Relaxed structures from a DFT study of the aqueous cleavage of the Si-N bond of Si(NHSiH3)2(NH2)-NHSiH3 (a cluster model of silicon nitride) by HF; 3 further explicit waters

They can include metastable forms and fragments. Learned potentials proposed many of the starting structures.

The reactants' complex (1 F, 21 H, 4 N, 3 O and 4 Si atoms, singlet), relaxed in B3LYP-D4 in a continuum of water:
33
pbc="F F F"
N 0.771 -1.612 -0.645
Si 0.769 0.146 -0.17
N -0.794 0.523 0.362
Si -1.256 1.033 1.951
N 1.92 0.302 1.075
Si 3.101 1.565 1.234
N 1.193 1.055 -1.543
Si 0.421 2.494 -2.137
F -1.471 -2.246 -1.863
O -2.403 -2.919 0.478
O -2.799 -0.017 -1.809
O -0.004 -2.91 1.804
H 0.696 -2.199 0.214
H -0.084 -1.87 -1.231
H -1.564 0.394 -0.311
H -0.905 0.022 2.984
H -2.726 1.225 1.946
H -0.6 2.308 2.338
H 1.923 -0.402 1.816
H 2.481 2.892 0.996
H 3.64 1.503 2.614
H 4.226 1.414 0.274
H 2.009 0.748 -2.078
H -0.855 2.206 -2.843
H 1.355 3.138 -3.091
H 0.121 3.425 -1.022
H 1.613 -1.903 -1.154
H -2.091 -2.669 -0.437
H -2.974 -2.188 0.757
H -2.297 -0.871 -1.917
H -2.472 0.562 -2.513
H -0.027 -2.235 2.498
H -0.919 -2.913 1.421

The products' complex (1 F, 21 H, 4 N, 3 O and 4 Si atoms, singlet), relaxed in B3LYP-D4 in a continuum of water:
33
pbc="F F F"
N 0.832 -0.9 -1.614
Si -0.399 0.529 -1.044
N -0.819 0.854 -2.695
Si -1.936 2.045 -3.255
N -1.272 -0.593 -0.051
Si -2.745 -0.277 0.792
N 1.264 -0.188 2.459
Si 0.092 -0.833 3.569
F -1.43 1.822 -0.519
O 3.631 0.482 -0.333
O 0.961 1.287 -0.38
O 2.454 -1.924 0.65
H 0.346 -1.644 -2.123
H 2.035 0.33 2.885
H -0.399 0.288 -3.43
H -1.986 1.926 -4.738
H -3.317 1.855 -2.742
H -1.532 3.439 -2.931
H 3.464 -0.426 -0.013
H -2.591 0.673 1.924
H -3.216 -1.57 1.355
H -3.821 0.25 -0.087
H 0.913 0.359 1.668
H 0.845 -1.526 4.643
H -0.793 0.182 4.201
H -0.763 -1.804 2.848
H 1.558 -0.543 -2.243
H 1.332 -1.35 -0.829
H 2.725 0.86 -0.377
H -0.953 -1.558 -0.003
H 0.775 2.159 -0.002
H 2.704 -2.788 1.01
H 2.041 -1.416 1.403

An intermediate (1 F, 21 H, 4 N, 3 O and 4 Si atoms, singlet), relaxed in B3LYP-D4 in a continuum of water:
33
pbc="F F F"
N 1.424 1.227 0.636
Si 0.765 -0.384 0.396
N 1.817 -1.755 0.189
Si 2.324 -2.838 1.432
N -0.963 -0.543 0.34
Si -1.995 -0.844 1.687
N 0.785 -0.059 -1.62
Si 0.326 -1.358 -2.77
F 0.739 -0.658 2.109
O -1.195 1.886 -2.354
O -0.613 2.847 1.61
O -2.654 2.558 -0.147
H 1.867 1.707 -0.146
H 2.035 1.309 1.448
H 2.245 -1.93 -0.717
H 3.155 -3.886 0.778
H 3.162 -2.209 2.489
H 1.192 -3.518 2.112
H -1.459 -0.354 -0.527
H -3.388 -0.886 1.162
H -1.73 -2.145 2.355
H -1.951 0.207 2.738
H 1.726 0.275 -1.862
H -0.972 -1.916 -2.343
H 1.389 -2.384 -2.743
H 0.219 -0.77 -4.124
H 0.157 0.753 -1.807
H -1.742 2.174 -1.579
H -0.858 2.707 -2.743
H 0.114 2.26 1.239
H -0.868 2.422 2.444
H -1.942 2.695 0.533
H -3.111 3.409 -0.215

An intermediate (1 F, 21 H, 4 N, 3 O and 4 Si atoms, singlet), relaxed in B3LYP-D4 in a continuum of water:
33
pbc="F F F"
N 1.459 1.21 -0.197
Si 0.585 -0.516 -0.018
N -0.242 -0.001 1.394
Si -1.451 -0.88 2.264
N 2.081 -1.355 -0.161
Si 2.329 -3.068 -0.058
N -0.297 -0.167 -1.635
Si -1.168 -1.526 -2.467
F -0.263 -2.032 0.026
O -2.13 1.826 -1.17
O 0.039 2.888 2.519
O -0.366 3.245 -0.02
H 2.098 1.37 0.59
H 2.036 1.288 -1.041
H -0.064 0.937 1.764
H -2.652 -1.192 1.446
H -1.883 -0.009 3.389
H -0.956 -2.156 2.841
H 2.937 -0.808 -0.243
H 1.698 -3.819 -1.171
H 3.798 -3.287 -0.13
H 1.841 -3.651 1.217
H 0.346 0.27 -2.308
H -1.563 -0.964 -3.779
H -2.365 -1.859 -1.678
H -0.243 -2.655 -2.659
H 0.786 2.035 -0.199
H -2.766 1.559 -0.49
H -1.022 0.595 -1.449
H -0.152 3.11 1.545
H -0.798 3.033 2.982
H -1.463 2.465 -0.696
H -0.189 4.114 -0.408
